Relaxed structures from a DFT study of the reaction N-H* + W(NtBu)2(NMe2)2 → N-W(NtBu)2(NMe2)* + HNMe2 (first ligand exchange) on β-Si3N4(0001) with 6.0 NH2 and 6.0 NH per nm²

They can include metastable forms and reference structures, such as a clean host or a free molecule. Learned potentials proposed many of the starting structures, and made any amorphous part.

A slab (C12H75N73Si45W), relaxed in r2SCAN+rVV10 with the first 60 atoms held:
206
Lattice="13.1581 0 0 -6.5791 11.3953 0 0 0 30" pbc="T T F"
H 10.907 0.976 6
H 6.859 1.361 6
H 1.971 1.461 6
H 4.328 4.775 6
H 0.28 5.159 6
H 8.55 5.26 6
H -2.251 8.573 6
H 6.859 8.958 6
H 1.971 9.058 6
H 4.546 1.866 6.36
H -0.657 2.727 6.36
H 9.269 3.005 6.359
H -2.033 5.664 6.36
H 5.922 6.525 6.36
H 2.689 6.803 6.359
H 4.546 9.463 6.36
H -0.657 10.323 6.36
H -3.89 10.602 6.359
N 8.772 0 7.197
Si 10.487 0.212 7.197
Si 7.731 1.379 7.197
Si 1.52 2.207 7.197
N -0.203 2.392 7.197
N 4.609 2.426 7.197
N 8.752 2.779 7.197
N 2.193 3.798 7.197
Si 3.908 4.011 7.197
Si 1.152 5.177 7.197
Si 8.099 6.006 7.197
N -1.97 6.225 7.197
N 6.376 6.191 7.197
N 2.173 6.577 7.197
N -4.386 7.597 7.197
Si -2.672 7.809 7.197
Si 7.731 8.975 7.197
Si 1.52 9.804 7.197
N -0.203 9.989 7.197
N 4.609 10.023 7.197
N -4.406 10.375 7.197
N 4.386 0 8.649
N 10.985 1.02 8.649
N 1.97 1.372 8.649
N 6.783 1.406 8.649
Si 5.059 1.591 8.649
Si -1.152 2.42 8.649
Si 9.251 3.586 8.649
N -2.193 3.799 8.649
N 4.406 4.818 8.649
N 0.203 5.205 8.649
N 8.549 5.171 8.649
Si -1.52 5.389 8.649
Si 5.427 6.218 8.649
Si 2.672 7.384 8.649
N 4.386 7.597 8.649
N -2.173 8.617 8.649
N 1.97 8.969 8.649
N 6.782 9.003 8.649
Si 5.059 9.188 8.649
Si -1.152 10.017 8.649
Si -3.908 11.183 8.649
N 8.771 -0.001 10.119
Si 10.49 0.203 10.1
Si 7.739 1.391 10.098
Si 1.506 2.209 10.101
N -0.219 2.394 10.095
N 4.614 2.412 10.093
N 8.761 2.793 10.095
N 2.192 3.8 10.129
Si 3.913 3.997 10.1
Si 1.158 5.189 10.102
Si 8.086 6.006 10.101
N -1.961 6.21 10.096
N 6.36 6.189 10.095
N 2.179 6.593 10.098
N -4.385 7.595 10.124
Si -2.664 7.796 10.1
Si 7.741 8.984 10.098
Si 1.508 9.805 10.101
N -0.217 9.984 10.098
N 4.613 10.008 10.102
N -4.399 10.389 10.093
N 10.976 1.014 11.548
N 6.793 1.417 11.545
N 6.796 9.002 11.55
N 1.957 1.379 11.553
Si 5.077 1.583 11.553
Si -1.165 2.409 11.557
Si 9.243 3.6 11.561
N 4.408 4.799 11.556
N 0.216 5.218 11.558
N 8.532 5.175 11.554
Si -1.505 5.387 11.561
Si 5.416 6.202 11.557
Si 2.666 7.399 11.56
N -2.17 8.599 11.55
N 1.96 8.978 11.564
Si 5.078 9.181 11.559
Si -1.16 9.999 11.562
Si -3.909 11.201 11.551
N -2.189 11.39 11.649
N -2.195 3.8 11.658
N 4.386 7.593 11.661
N -0.159 2.403 12.938
N 4.566 2.448 12.933
N 8.731 2.735 12.945
N 6.423 6.21 12.939
N -2.003 6.262 12.945
N 2.172 6.525 12.949
N 4.591 10.072 12.933
N -4.412 10.332 12.932
Si 10.482 0.24 13.02
Si 7.709 1.363 13.016
Si 1.536 2.203 13.02
Si 3.897 4.014 13.015
Si 1.141 5.154 13.021
Si 8.121 6.007 13.016
Si -2.678 7.832 13.017
Si 7.735 8.961 13.002
Si 1.53 9.842 13.008
N -0.161 9.987 12.954
N 8.778 0.012 13.135
N 2.192 3.795 13.18
N -4.385 7.595 13.164
H 4.168 1.814 13.625
H 9.483 2.686 13.632
H -0.513 3.053 13.638
H -2.424 5.631 13.628
H 2.945 6.433 13.61
H 6.069 6.87 13.628
H -3.651 10.277 13.61
H -0.508 10.644 13.653
H 4.617 9.547 13.8
N 10.891 1.103 14.45
N 6.709 1.216 14.405
N 2.102 1.38 14.431
N 4.338 4.913 14.425
N 0.144 5.077 14.429
N 8.687 5.189 14.426
H 2.956 8.72 14.436
N -2.296 8.758 14.415
N 6.765 8.9 14.437
H 1.461 8.108 14.489
N 1.977 8.988 14.513
H 1.802 0.427 14.573
H 11.866 1.273 14.65
H 6.059 1.958 14.616
H 8.378 4.241 14.583
H 5.323 5.093 14.563
H -0.528 5.815 14.58
H -1.344 8.982 14.682
H 6.279 9.736 14.728
H 7.216 0.891 15.224
H -2.851 8.518 15.224
H 7.268 8.512 15.223
H 10.375 0.772 15.26
H 2.05 1.918 15.284
H 3.906 4.581 15.277
H 0.626 4.83 15.282
H 8.673 5.73 15.279
H 3.247 7.204 15.897
H 4.996 7.392 15.923
H 9.415 2.709 16.008
H 7.67 2.757 16.315
H 0.697 7.261 16.346
H -1.051 7.487 16.366
C 4.067 7.712 16.414
N 3.932 9.16 16.352
N 0.075 9.273 16.482
N 8.673 0.221 16.742
C 8.65 2.678 16.786
C -0.106 7.865 16.783
W 2.024 9.832 16.781
H -0.898 11.103 16.782
H 5.958 9.339 16.879
H -1.943 9.685 16.905
H 5.02 10.84 16.988
C 4.982 9.763 17.15
C -0.942 10.074 17.14
H 8.788 3.545 17.438
H 4.079 7.337 17.45
C 8.769 1.393 17.613
H 10.934 1.525 17.59
H -0.108 7.661 17.867
H 6.67 1.397 18.155
H 4.847 9.586 18.231
H -0.844 10.082 18.237
C 10.129 1.402 18.318
N 2.073 9.384 18.484
C 7.643 1.358 18.649
H 10.287 0.47 18.859
H 10.183 2.234 19.024
H 7.694 0.436 19.229
H 7.721 2.211 19.328
H 1.968 6.871 19.316
H 3.616 7.445 19.618
C 2.579 7.517 19.949
H -0.009 8.389 19.921
C 2.088 8.968 19.859
H 4.032 9.845 20.285
H 0.285 10.071 20.376
C 0.673 9.054 20.451
C 3.018 9.866 20.686
H 2.665 10.898 20.681
H 2.52 7.157 20.979
H 0.691 8.767 21.505
H 3.05 9.519 21.721

A slab (C12H75N73Si45W), relaxed in r2SCAN+rVV10 with the first 60 atoms held:
206
Lattice="13.1581 0 0 -6.5791 11.3953 0 0 0 30" pbc="T T F"
H 10.907 0.976 6
H 6.859 1.361 6
H 1.971 1.461 6
H 4.328 4.775 6
H 0.28 5.159 6
H 8.55 5.26 6
H -2.251 8.573 6
H 6.859 8.958 6
H 1.971 9.058 6
H 4.546 1.866 6.36
H -0.657 2.727 6.36
H 9.269 3.005 6.359
H -2.033 5.664 6.36
H 5.922 6.525 6.36
H 2.689 6.803 6.359
H 4.546 9.463 6.36
H -0.657 10.323 6.36
H -3.89 10.602 6.359
N 8.772 0 7.197
Si 10.487 0.212 7.197
Si 7.731 1.379 7.197
Si 1.52 2.207 7.197
N -0.203 2.392 7.197
N 4.609 2.426 7.197
N 8.752 2.779 7.197
N 2.193 3.798 7.197
Si 3.908 4.011 7.197
Si 1.152 5.177 7.197
Si 8.099 6.006 7.197
N -1.97 6.225 7.197
N 6.376 6.191 7.197
N 2.173 6.577 7.197
N -4.386 7.597 7.197
Si -2.672 7.809 7.197
Si 7.731 8.975 7.197
Si 1.52 9.804 7.197
N -0.203 9.989 7.197
N 4.609 10.023 7.197
N -4.406 10.375 7.197
N 4.386 0 8.649
N 10.985 1.02 8.649
N 1.97 1.372 8.649
N 6.783 1.406 8.649
Si 5.059 1.591 8.649
Si -1.152 2.42 8.649
Si 9.251 3.586 8.649
N -2.193 3.799 8.649
N 4.406 4.818 8.649
N 0.203 5.205 8.649
N 8.549 5.171 8.649
Si -1.52 5.389 8.649
Si 5.427 6.218 8.649
Si 2.672 7.384 8.649
N 4.386 7.597 8.649
N -2.173 8.617 8.649
N 1.97 8.969 8.649
N 6.782 9.003 8.649
Si 5.059 9.188 8.649
Si -1.152 10.017 8.649
Si -3.908 11.183 8.649
N 8.774 -0.001 10.121
Si 10.492 0.202 10.101
Si 7.738 1.386 10.099
Si 1.507 2.207 10.102
N -0.221 2.389 10.097
N 4.616 2.412 10.095
N 8.764 2.789 10.101
N 2.192 3.797 10.129
Si 3.913 3.998 10.101
Si 1.161 5.189 10.101
Si 8.086 6.01 10.097
N -1.961 6.211 10.096
N 6.361 6.19 10.093
N 2.183 6.589 10.094
N -4.385 7.599 10.124
Si -2.665 7.798 10.101
Si 7.739 8.988 10.099
Si 1.505 9.805 10.1
N -0.22 9.989 10.095
N 4.619 10.014 10.098
N -4.397 10.39 10.096
N 6.793 1.4 11.547
N 8.543 5.182 11.549
N 1.955 8.974 11.547
N 6.795 9.014 11.548
N 10.982 1.007 11.565
N 1.954 1.376 11.556
Si 5.076 1.585 11.557
Si -1.161 2.408 11.56
Si 9.247 3.605 11.56
N 4.406 4.805 11.552
N 0.218 5.215 11.556
Si -1.501 5.389 11.558
Si 5.411 6.208 11.551
Si 2.668 7.404 11.555
N 4.387 7.602 11.65
N -2.168 8.601 11.554
Si 5.078 9.189 11.561
Si -1.159 10.004 11.562
Si -3.913 11.196 11.561
N -2.19 3.8 11.662
N -2.194 11.393 11.659
N -0.154 2.416 12.948
N 4.58 2.461 12.937
N 8.717 2.737 12.933
N 6.415 6.206 12.931
N -2.01 6.257 12.941
N 2.172 6.529 12.936
N -0.154 9.994 12.947
N -4.424 10.328 12.945
Si 10.453 0.204 13.009
Si 7.711 1.358 13.017
Si 1.548 2.209 13.02
Si 3.904 4.029 13.019
Si 1.152 5.165 13.016
Si 8.108 6.017 13
Si -2.685 7.828 13.015
Si 7.713 8.958 13.015
Si 1.544 9.792 13.02
N 4.591 10.062 12.954
N 2.184 11.394 13.142
N 2.197 3.8 13.179
N -4.386 7.598 13.16
H 4.194 1.83 13.637
H -0.462 3.129 13.612
H -2.409 5.62 13.628
H 2.92 6.503 13.628
H 6.084 6.894 13.608
H -3.668 10.278 13.627
H -0.488 10.669 13.635
H 4.205 9.432 13.658
H 9.169 3.005 13.801
N 6.752 1.272 14.44
N 2.118 1.386 14.426
H 10.724 2.003 14.44
N 4.333 4.931 14.43
N 0.15 5.089 14.426
N 8.647 5.207 14.433
N -2.267 8.733 14.423
N 6.718 8.817 14.41
N 2.16 8.996 14.413
N 10.982 1.021 14.513
H 12.002 1.009 14.479
H 1.812 0.437 14.579
H 5.309 5.146 14.573
H -0.5 5.849 14.566
H 1.844 8.063 14.626
H -1.295 8.953 14.578
H 6.123 2.032 14.652
H 8.177 4.357 14.71
H 6.055 9.533 14.688
H 7.288 0.971 15.248
H 8.714 5.83 15.226
H 7.208 8.45 15.213
H 2.216 9.595 15.232
H 2.091 1.928 15.278
H 3.893 4.617 15.283
H 0.657 4.883 15.277
H -2.725 8.45 15.278
H -1.397 3.088 15.997
H -2.508 4.453 16.006
H 0.157 9.425 16.056
H -0.023 0.795 16.328
N 9.728 2.579 16.309
H -5.909 10.567 16.276
N 5.141 10.624 16.449
H -0.59 10.998 16.354
C 10.858 3.483 16.475
C 6.453 11.176 16.729
W 10.238 0.62 16.766
H 7.679 2.559 16.775
H 8.44 4.158 16.832
H 4.076 8.854 16.808
C -0.128 10.134 16.834
N 2.115 11.124 16.793
H 5.831 8.692 16.909
C 8.589 3.093 17.053
C 4.986 9.356 17.137
H -2.055 3.655 17.537
H -0.871 9.66 17.481
H 1.937 8.532 17.579
C 1.098 10.534 17.663
H 6.649 11.237 17.811
H 8.711 3.009 18.142
H 4.949 9.465 18.234
H 6.808 1.027 18.282
C 1.672 9.279 18.33
N 10.67 0.964 18.438
C 7.254 0.141 18.736
H 2.567 9.526 18.902
H 0.933 8.84 19.004
H -0.528 2.597 19.19
H 8.121 0.453 19.318
H -0.059 11.085 19.408
H 0.026 0.955 19.552
C 11.041 1.249 19.797
H 10.265 3.28 19.827
C -0.664 1.742 19.855
H 9.088 2.06 20.332
H 4.957 10.582 20.252
C 10.138 2.348 20.38
H 3.289 11.025 20.649
C 4.322 11.376 20.649
H -0.409 2.049 20.872
H 10.4 2.528 21.425
H 11.199 0.181 21.681

A slab (C12H75N73Si45W), relaxed in r2SCAN+rVV10 with the first 60 atoms held:
206
Lattice="13.1581 0 0 -6.5791 11.3953 0 0 0 30" pbc="T T F"
H 10.907 0.976 6
H 6.859 1.361 6
H 1.971 1.461 6
H 4.328 4.775 6
H 0.28 5.159 6
H 8.55 5.26 6
H -2.251 8.573 6
H 6.859 8.958 6
H 1.971 9.058 6
H 4.546 1.866 6.36
H -0.657 2.727 6.36
H 9.269 3.005 6.359
H -2.033 5.664 6.36
H 5.922 6.525 6.36
H 2.689 6.803 6.359
H 4.546 9.463 6.36
H -0.657 10.323 6.36
H -3.89 10.602 6.359
N 8.772 0 7.197
Si 10.487 0.212 7.197
Si 7.731 1.379 7.197
Si 1.52 2.207 7.197
N -0.203 2.392 7.197
N 4.609 2.426 7.197
N 8.752 2.779 7.197
N 2.193 3.798 7.197
Si 3.908 4.011 7.197
Si 1.152 5.177 7.197
Si 8.099 6.006 7.197
N -1.97 6.225 7.197
N 6.376 6.191 7.197
N 2.173 6.577 7.197
N -4.386 7.597 7.197
Si -2.672 7.809 7.197
Si 7.731 8.975 7.197
Si 1.52 9.804 7.197
N -0.203 9.989 7.197
N 4.609 10.023 7.197
N -4.406 10.375 7.197
N 4.386 0 8.649
N 10.985 1.02 8.649
N 1.97 1.372 8.649
N 6.783 1.406 8.649
Si 5.059 1.591 8.649
Si -1.152 2.42 8.649
Si 9.251 3.586 8.649
N -2.193 3.799 8.649
N 4.406 4.818 8.649
N 0.203 5.205 8.649
N 8.549 5.171 8.649
Si -1.52 5.389 8.649
Si 5.427 6.218 8.649
Si 2.672 7.384 8.649
N 4.386 7.597 8.649
N -2.173 8.617 8.649
N 1.97 8.969 8.649
N 6.782 9.003 8.649
Si 5.059 9.188 8.649
Si -1.152 10.017 8.649
Si -3.908 11.183 8.649
N 8.773 0 10.127
Si 10.494 0.2 10.102
Si 7.739 1.39 10.1
Si 1.506 2.208 10.101
N -0.219 2.392 10.095
N 4.617 2.414 10.094
N 8.76 2.792 10.095
N 2.193 3.799 10.131
Si 3.914 4 10.102
Si 1.159 5.189 10.102
Si 8.085 6.006 10.102
N -1.962 6.211 10.095
N 6.36 6.19 10.095
N 2.182 6.59 10.095
N -4.386 7.597 10.132
Si -2.665 7.797 10.102
Si 7.738 8.987 10.102
Si 1.506 9.805 10.101
N -0.219 9.989 10.093
N 4.618 10.009 10.095
N -4.399 10.389 10.094
N 4.386 0.002 11.647
N 10.993 1.001 11.556
N 1.954 1.377 11.555
N 6.794 1.418 11.551
Si 5.076 1.588 11.555
Si -1.162 2.407 11.558
Si 9.245 3.599 11.559
N 4.411 4.803 11.557
N 0.216 5.216 11.557
N 8.533 5.174 11.557
Si -1.504 5.384 11.557
Si 5.417 6.208 11.558
Si 2.666 7.401 11.557
N -2.169 8.6 11.555
N 1.952 8.973 11.554
N 6.795 9.017 11.557
Si 5.075 9.186 11.558
Si -1.164 10.006 11.554
Si -3.911 11.199 11.555
N 10.965 3.796 11.653
N 4.386 7.598 11.652
N -0.152 2.42 12.939
N 4.567 2.455 12.939
N 8.745 2.724 12.942
N 6.424 6.22 12.94
N -2.014 6.252 12.939
N 2.169 6.527 12.94
N -0.161 10.013 12.935
N 4.564 10.05 12.943
N -4.401 10.322 12.937
Si 10.473 0.228 13.02
Si 7.72 1.355 13.014
Si 1.543 2.21 13.017
Si 3.9 4.027 13.02
Si 1.145 5.162 13.019
Si 8.119 6.009 13.018
Si -2.678 7.825 13.019
Si 7.728 8.959 13.017
Si 1.532 9.806 13.016
N 2.195 3.8 13.185
N -4.382 7.597 13.183
N 2.193 11.392 13.168
H 4.149 1.821 13.62
H 9.51 2.662 13.615
H -0.49 3.103 13.618
H -2.432 5.621 13.621
H 2.918 6.495 13.631
H 6.085 6.898 13.621
H 4.133 9.417 13.616
H -3.641 10.274 13.616
H -0.493 10.695 13.617
N 10.906 1.147 14.413
N 6.725 1.248 14.42
N 2.116 1.377 14.421
N 4.34 4.927 14.433
N 0.143 5.089 14.428
N 8.682 5.173 14.425
N -2.241 8.726 14.429
N 6.724 8.896 14.423
N 2.08 8.986 14.432
H 11.88 1.377 14.54
H 8.383 4.215 14.535
H 6.051 9.642 14.527
H 1.805 0.424 14.553
H 6.06 1.992 14.577
H 5.321 5.127 14.565
H -0.519 5.839 14.568
H 1.739 8.05 14.594
H -1.263 8.941 14.563
H 10.471 0.888 15.289
H 7.249 1.022 15.259
H 2.046 1.911 15.275
H 3.913 4.588 15.284
H 0.635 4.862 15.281
H 8.587 5.694 15.286
H -2.669 8.395 15.283
H 7.221 8.721 15.286
H 2.072 9.551 15.273
H 4.147 8.762 16.003
H 7.415 3.053 16.349
H -0.021 1.616 16.43
H 4.923 10.306 16.402
H -1.001 3.088 16.481
H 9.161 2.954 16.64
C 4.379 9.458 16.816
H 5.965 1.293 17.081
C -0.321 2.458 17.058
C 8.182 2.781 17.084
H 2.107 8.116 17.144
H 0.572 3.04 17.305
N 8.039 1.381 17.464
H 5.032 8.938 17.533
N 3.156 9.915 17.465
C 6.678 1.078 17.887
N 10.984 1.214 17.97
H 8.063 3.449 17.951
C 2.377 8.792 17.965
H 6.576 0.02 18.138
W 9.502 0.311 18.264
C -0.992 1.952 18.339
H 1.457 9.134 18.441
H 0.232 0.17 18.463
H -2.081 3.791 18.688
H 2.947 8.212 18.704
H 6.389 1.667 18.769
C -0.039 1.02 19.093
C -1.394 3.134 19.224
H 0.874 1.549 19.376
H -0.515 3.714 19.517
N 9.119 0.091 19.97
H 12.639 0.639 19.996
H 11.263 2.774 20.125
H 0.638 10.222 21.324
C 8.995 0.063 21.398
H 7.258 1.359 21.4
H 2.147 9.309 21.464
H 8.799 2.215 21.558
H 4.358 10.543 21.687
H 10.951 0.916 21.774
C 1.623 10.207 21.794
C 8.248 1.321 21.857
C 10.385 0.021 22.04
H 8.132 1.326 22.943
H 1.492 10.158 22.877
H 3.729 11.366 23.128

A slab (C12H75N73Si45W), relaxed in r2SCAN+rVV10 with the first 60 atoms held:
206
Lattice="13.1581 0 0 -6.5791 11.3953 0 0 0 30" pbc="T T F"
H 10.907 0.976 6
H 6.859 1.361 6
H 1.971 1.461 6
H 4.328 4.775 6
H 0.28 5.159 6
H 8.55 5.26 6
H -2.251 8.573 6
H 6.859 8.958 6
H 1.971 9.058 6
H 4.546 1.866 6.36
H -0.657 2.727 6.36
H 9.268 3.005 6.359
H -2.033 5.664 6.36
H 5.922 6.525 6.36
H 2.69 6.803 6.359
H 4.546 9.463 6.36
H -0.657 10.323 6.36
H -3.89 10.602 6.359
N 8.772 0 7.197
Si 10.487 0.212 7.197
Si 7.731 1.378 7.197
Si 1.52 2.207 7.197
N -0.203 2.392 7.197
N 4.609 2.426 7.197
N 8.752 2.779 7.197
N 2.193 3.798 7.197
Si 3.908 4.011 7.197
Si 1.152 5.177 7.197
Si 8.099 6.006 7.197
N -1.97 6.225 7.197
N 6.376 6.19 7.197
N 2.173 6.577 7.197
N -4.386 7.597 7.197
Si -2.672 7.809 7.197
Si 7.731 8.975 7.197
Si 1.52 9.804 7.197
N -0.203 9.989 7.197
N 4.609 10.023 7.197
N -4.406 10.375 7.197
N 4.386 0 8.649
N 10.985 1.02 8.649
N 1.97 1.372 8.649
N 6.782 1.406 8.649
Si 5.059 1.591 8.649
Si -1.152 2.42 8.649
Si 9.251 3.586 8.649
N -2.193 3.798 8.649
N 4.406 4.818 8.649
N 0.203 5.205 8.649
N 8.549 5.171 8.649
Si -1.52 5.39 8.649
Si 5.427 6.218 8.649
Si 2.672 7.384 8.649
N 4.386 7.597 8.649
N -2.173 8.617 8.649
N 1.97 8.969 8.649
N 6.782 9.003 8.649
Si 5.059 9.188 8.649
Si -1.152 10.017 8.649
Si -3.908 11.183 8.649
N 8.772 0 10.13
Si 10.493 0.201 10.103
Si 7.738 1.39 10.102
Si 1.506 2.207 10.103
N -0.219 2.391 10.095
N 4.617 2.413 10.096
N 8.76 2.792 10.095
N 2.193 3.798 10.132
Si 3.914 3.999 10.103
Si 1.159 5.188 10.102
Si 8.084 6.007 10.1
N -1.961 6.212 10.095
N 6.359 6.19 10.095
N 2.181 6.59 10.095
N -4.386 7.598 10.13
Si -2.665 7.797 10.101
Si 7.738 8.988 10.101
Si 1.506 9.805 10.101
N -0.219 9.99 10.095
N 4.617 10.01 10.095
N -4.398 10.39 10.096
N 10.991 1.002 11.557
N 1.952 1.377 11.559
N 6.795 1.419 11.556
Si 5.076 1.588 11.558
Si -1.162 2.408 11.558
Si 9.247 3.602 11.556
N -2.192 3.798 11.65
N 4.41 4.801 11.558
N 0.217 5.216 11.557
N 8.533 5.175 11.551
Si -1.502 5.384 11.556
Si 5.414 6.207 11.556
Si 2.665 7.4 11.557
N -2.167 8.6 11.555
N 1.95 8.973 11.555
N 6.794 9.018 11.555
Si 5.074 9.184 11.557
Si -1.163 10.006 11.557
Si -3.911 11.199 11.557
N 4.386 0 11.651
N 4.385 7.597 11.65
N -0.158 2.42 12.941
N 4.568 2.453 12.942
N 8.753 2.728 12.938
N -2.013 6.25 12.939
N 6.423 6.218 12.936
N 2.172 6.524 12.94
N -0.16 10.013 12.941
N 4.559 10.048 12.941
N -4.403 10.321 12.939
Si 10.473 0.228 13.021
Si 7.725 1.364 13.018
Si 1.538 2.208 13.022
Si 3.899 4.025 13.023
Si 1.145 5.16 13.022
Si 8.117 6.009 13.011
Si -2.678 7.822 13.016
Si 7.728 8.956 13.013
Si 1.536 9.806 13.017
N 8.77 -0.001 13.173
N 2.194 3.797 13.187
N -4.382 7.596 13.176
H 4.163 1.821 13.631
H 9.509 2.676 13.62
H -0.495 3.102 13.62
H -2.436 5.617 13.618
H 2.925 6.487 13.626
H 6.086 6.894 13.62
H 4.111 9.414 13.605
H -3.646 10.275 13.62
H -0.5 10.688 13.625
N 10.9 1.13 14.43
N 6.742 1.293 14.439
N 2.095 1.374 14.432
N 4.341 4.927 14.431
N 0.142 5.086 14.429
N 8.686 5.184 14.415
N -2.245 8.72 14.429
N 6.716 8.883 14.413
N 2.112 8.983 14.422
H 6.025 9.616 14.496
H 1.781 0.423 14.562
H 11.878 1.353 14.554
H 6.088 2.047 14.596
H 8.374 4.235 14.562
H 5.323 5.127 14.563
H -0.529 5.828 14.566
H 1.786 8.04 14.581
H -1.265 8.921 14.572
H 10.496 0.78 15.291
H 7.271 1.084 15.276
H 2.027 1.908 15.287
H 3.914 4.598 15.286
H 0.631 4.863 15.285
H 8.626 5.725 15.265
H -2.677 8.384 15.278
H 7.202 8.729 15.285
H 2.073 9.536 15.268
H 10.63 3.267 16.004
H 4.452 9.112 16.098
H 0.002 10.454 16.132
H 5.991 11.029 16.169
H 8.147 3.02 16.547
H -2.514 4.893 16.698
C 10.754 3.831 16.93
H -1.339 9.734 17.022
H 0.27 8.986 17.095
C -0.266 9.937 17.055
H 8.113 4.652 17.241
C 4.261 9.281 17.164
C 5.73 11.19 17.223
H 6.223 1.288 17.295
H -1.392 3.661 17.306
H 12.365 0.863 17.429
H 3.255 8.93 17.391
C 8.302 3.599 17.46
N 4.397 10.687 17.508
H 4.977 8.667 17.731
H 6.486 10.677 17.835
C 9.726 3.395 17.982
H 4.833 0.582 18.132
C 5.913 0.741 18.186
H 7.579 3.264 18.206
N 9.94 2.008 18.293
C 0.07 10.797 18.278
N 1.492 11.003 18.345
W 9.687 0.287 18.609
H 6.136 1.353 19.061
H 9.766 5.271 19.073
C 9.924 4.208 19.268
H -1.442 9.886 19.546
H -2.22 4.075 19.649
H 0.143 9.096 19.625
C -0.364 10.061 19.553
H 9.22 3.883 20.036
H -0.111 10.652 20.435
N 10.092 0.046 20.512
H 2.478 9.617 20.636
H 11.171 1.824 20.765
C 10.842 0.966 21.346
C 3.049 10.293 21.27
H 3.896 9.737 21.694
H 11.725 0.474 21.775
H 2.408 10.608 22.105
H 10.226 1.324 22.183
